Relaxed structures: F-43m TiCoSb(110) on P42/mnm SnO2(100)

2 cells of TiCoSb(110) on 3 of SnO2(100), with [001] along [01-1]; the film is strained by −0.3% and −4.9% in the plane and +2.1% along its normal. The learned potential PET-MAD placed the film on the substrate, for up to three pairs of terminations. DFT then relaxed up to 6 Å on each side of the interface, with the rest of the substrate held and the rest of the film rigid, and the same atoms of each slab alone.

The interface (22 Co, 48 O, 22 Sb, 24 Sn and 22 Ti atoms), relaxed in r2SCAN+rVV10:
138
Lattice="3.2048 4.7519 0 -6.4097 4.7519 0 0 0 56" pbc="T T F"
O -0.001 1.725 7.246
O -3.206 6.477 7.246
O -0.001 6.477 7.246
Sn -1.603 2.321 8.28
Sn -4.808 7.073 8.28
Sn -1.603 7.073 8.28
O -3.205 3.425 9.139
O 0 3.425 9.139
O -3.205 8.177 9.139
O -4.809 5.725 9.797
O -1.604 5.725 9.797
O 1.601 5.725 9.797
Sn -0.001 0.005 10.682
Sn -3.206 4.757 10.682
Sn -0.001 4.757 10.682
O -4.809 3.822 11.589
O -1.604 3.822 11.589
O 1.601 3.822 11.589
O 0 1.451 12.141
O -3.205 6.203 12.141
O 0 6.203 12.141
Sn -1.602 2.376 13.054
Sn 1.602 2.376 13.054
Sn -1.602 7.128 13.054
O -3.205 3.299 13.977
O 0 3.3 13.977
O -3.205 8.052 13.977
O -4.807 5.676 14.506
O -1.602 5.676 14.506
O 1.602 5.676 14.506
Sn 0 0 15.43
Sn -3.205 4.752 15.43
Sn 0 4.752 15.43
O -4.807 3.828 16.353
O -1.602 3.828 16.353
O 1.602 3.828 16.353
O 0 1.452 16.882
O -3.205 6.204 16.882
O 0 6.204 16.882
Sn -1.602 2.376 17.805
Sn 1.602 2.376 17.805
Sn -1.602 7.128 17.805
O -3.205 3.299 18.729
O 0 3.3 18.729
O -3.205 8.052 18.729
O -4.807 5.676 19.258
O -1.602 5.676 19.258
O 1.602 5.676 19.258
Sn 0 0 20.181
Sn -3.205 4.752 20.181
Sn 0 4.752 20.181
O -4.801 3.831 21.115
O -1.6 3.827 21.127
O 1.596 3.836 21.093
O -3.187 6.209 21.607
O -0.023 1.438 21.654
O 0.012 6.18 21.666
Sn 1.607 2.386 22.5
Sn -1.613 2.368 22.591
Sn -1.591 7.105 22.56
O -3.195 8.045 23.438
O -3.207 3.276 23.547
O -0.001 3.256 23.529
O -4.761 5.75 23.962
O 1.593 5.608 24.081
O -1.615 5.656 24.061
Sn -6.336 4.75 24.871
Sn -0.008 4.69 24.994
Sn -3.256 4.803 25.002
O 1.649 3.641 26.113
O -2.714 2.077 26.395
O -2.134 7.003 26.808
Co 0.175 3.587 27.401
Ti -3.524 8.072 27.414
Ti -0.643 5.994 27.553
Co -3.158 5.617 27.674
Sb -5.587 5.864 27.744
Sb -2.142 3.443 27.846
Ti -3.977 4.458 29.731
Sb 0.864 4.492 29.669
Co 0.106 6.897 29.743
Ti -0.692 2.104 29.839
Sb -2.394 6.827 29.836
Co -3.088 9.251 29.804
Sb -2.372 3.296 31.886
Co 0.106 3.316 31.854
Sb -5.549 5.665 31.906
Co -3.096 5.677 31.898
Ti -0.699 5.654 31.878
Ti -3.936 8.067 31.883
Ti -0.723 2.104 33.994
Ti -3.928 4.48 33.994
Sb 0.846 4.473 33.993
Sb -2.359 6.849 33.993
Co 0.107 6.868 33.994
Co -3.098 9.244 33.994
Sb -2.359 3.285 36.102
Co 0.107 3.304 36.103
Sb -5.564 5.661 36.102
Co -3.098 5.68 36.103
Ti -0.723 5.668 36.103
Ti -3.928 8.044 36.103
Ti -0.723 2.104 38.212
Ti -3.928 4.48 38.212
Sb 0.846 4.473 38.212
Sb -2.359 6.849 38.212
Co 0.107 6.868 38.212
Co -3.098 9.244 38.212
Sb -2.359 3.285 40.321
Co 0.107 3.304 40.321
Sb -5.564 5.661 40.321
Co -3.098 5.68 40.321
Ti -0.723 5.668 40.321
Ti -3.928 8.044 40.321
Ti -0.723 2.104 42.43
Ti -3.928 4.48 42.43
Sb 0.846 4.473 42.43
Sb -2.359 6.849 42.43
Co 0.107 6.868 42.43
Co -3.098 9.244 42.43
Sb -2.365 3.28 44.546
Co 0.1 3.294 44.494
Sb -5.57 5.656 44.546
Co -3.105 5.67 44.494
Ti -0.727 5.664 44.506
Ti -3.931 8.04 44.506
Sb 0.837 4.472 46.577
Sb -2.368 6.848 46.577
Co 0.079 6.833 46.62
Co -3.125 9.209 46.62
Ti -0.723 2.09 46.694
Ti -3.927 4.465 46.694
Co 0.056 3.233 48.556
Co -3.149 5.609 48.556
Ti -0.778 5.602 48.607
Ti -3.982 7.978 48.607
Sb -2.446 3.193 48.913
Sb -5.651 5.569 48.913

The strained slab of F-43m TiCoSb(110) alone (22 Co, 22 Sb and 22 Ti atoms), relaxed in r2SCAN+rVV10:
66
Lattice="3.2048 4.7519 0 -6.4097 4.7519 0 0 0 34.56" pbc="T T F"
Sb -2.485 3.016 6.497
Sb -5.69 5.392 6.497
Co 0.034 3.103 6.923
Ti -0.819 5.427 6.884
Co -3.171 5.479 6.923
Ti -4.024 7.803 6.884
Ti -0.679 1.973 8.78
Ti -3.884 4.349 8.78
Co 0.097 6.693 8.822
Co -3.108 9.069 8.822
Sb 0.867 4.354 8.903
Sb -2.338 6.73 8.903
Sb -2.349 3.135 10.933
Sb -5.554 5.51 10.933
Co 0.118 3.158 10.971
Co -3.087 5.534 10.971
Ti -0.709 5.517 10.972
Ti -3.914 7.893 10.972
Ti -0.707 1.959 13.064
Ti -3.912 4.335 13.064
Sb 0.861 4.328 13.063
Sb -2.344 6.704 13.063
Co 0.122 6.723 13.064
Co -3.083 9.099 13.064
Sb -2.344 3.14 15.172
Co 0.122 3.159 15.173
Sb -5.548 5.516 15.172
Co -3.082 5.535 15.173
Ti -0.707 5.523 15.173
Ti -3.912 7.899 15.173
Ti -0.707 1.959 17.282
Ti -3.912 4.335 17.282
Sb 0.861 4.328 17.281
Sb -2.344 6.704 17.281
Co 0.122 6.723 17.282
Co -3.083 9.099 17.282
Sb -2.344 3.14 19.39
Co 0.122 3.159 19.391
Sb -5.548 5.516 19.39
Co -3.082 5.535 19.391
Ti -0.707 5.523 19.391
Ti -3.912 7.899 19.391
Ti -0.707 1.959 21.5
Ti -3.912 4.335 21.5
Sb 0.861 4.328 21.499
Sb -2.344 6.704 21.499
Co 0.122 6.723 21.5
Co -3.083 9.099 21.5
Sb -2.35 3.135 23.616
Co 0.115 3.149 23.564
Sb -5.554 5.511 23.616
Co -3.09 5.525 23.564
Ti -0.711 5.519 23.576
Ti -3.916 7.895 23.576
Sb 0.853 4.327 25.647
Sb -2.352 6.703 25.647
Co 0.095 6.688 25.69
Co -3.11 9.064 25.69
Ti -0.707 1.945 25.764
Ti -3.912 4.321 25.764
Co 0.072 3.088 27.626
Co -3.133 5.464 27.626
Ti -0.762 5.458 27.677
Ti -3.967 7.834 27.677
Sb -2.431 3.048 27.983
Sb -5.635 5.424 27.983
